Relaxed surfaces of Rb2Mo3TeO12 (R3)

Miller indices refer to the conventional cell with roughly a = 7.4 Å, c = 19.3 Å. A slab's termination, or an adsorbate's site, needn't be the most stable one. Unless it was free, the lattice is the bulk crystal's, which may come from another functional.

A (0001) slab (6 Mo, 24 O, 4 Rb and 2 Te atoms), relaxed in r2SCAN with the first 9 atoms held:
36
Lattice="7.4388 0 0 -3.7194 6.4422 0 0 0 27.7532" pbc="T T F"
O 3.661 0.466 12.715
O 5.205 2.938 12.715
O 2.292 3.039 12.715
Rb 0 0 12.883
Te 3.719 2.147 13.635
Rb 0 4.295 14.118
O 1.956 1.088 15.182
O 5.518 1.15 15.182
O 3.683 4.204 15.182
Rb 0 0 8.931
O -1.494 3.394 9.018
O 1.527 3.451 9.018
O -0.033 6.039 9.018
O 2.324 1.338 10.536
O 5.119 1.344 10.536
O 3.716 3.761 10.536
Mo 1.705 3.02 10.65
Mo -1.956 3.455 10.65
Mo 0.251 6.409 10.65
O -0.005 2.702 11.17
O -1.376 5.096 11.17
O 1.382 5.086 11.17
Mo 5.456 0.848 16.88
Mo 1.726 1.293 16.88
O -0.02 1.651 16.907
Mo 3.976 4.301 16.88
O -2.28 5.634 16.907
O 2.3 5.6 16.907
O 3.718 0.593 17.232
O 2.374 2.926 17.232
O 5.066 2.923 17.232
Rb 0 4.295 18.365
O 1.498 0.789 18.969
O 6.006 0.903 18.969
O 3.654 4.75 18.969
Te 0 0 19.765

A (01-12) slab (6 Mo, 24 O, 4 Rb and 2 Te atoms), relaxed in r2SCAN with the first 12 atoms held:
36
Lattice="7.4388 0 0 0 7.5158 0 0 0 26.5772" pbc="T T F"
Te 0 2.559 11.905
Mo 0.302 6.478 11.987
O 7.38 0.843 12.759
Rb 3.719 0.714 13.237
O 1.34 5.978 13.34
O 6.097 5.977 13.343
O 1.799 3.259 13.607
O 5.676 3.223 13.658
O 3.678 4.942 14.131
Mo 5.407 4.765 14.446
Mo 1.73 4.467 14.875
O 0.001 4.65 15.248
O 1.885 2.442 7.889
O 2 7.238 8.17
Rb 0.287 5.001 8.281
O 5.134 6.824 8.407
O 7.197 0.959 8.887
Mo 1.975 1.196 9.048
Mo 5.602 0.522 9.536
O 3.794 1.327 9.576
O 1.425 2.274 10.653
O 5.939 2.308 10.779
O 1.46 7.15 10.851
Rb 3.881 4.233 10.995
O 5.875 7.07 10.985
O 7.357 4.982 11.139
Rb 0.022 0.643 15.6
O 2.283 6.195 15.9
O 5.187 6.184 15.975
O 3.606 1.334 16.105
O 5.389 3.464 16.167
O 2.193 3.45 16.27
Mo 3.986 2.814 17.038
Te 3.708 6.418 17.128
O 3.67 4.692 17.854
O 4.415 2.128 18.527
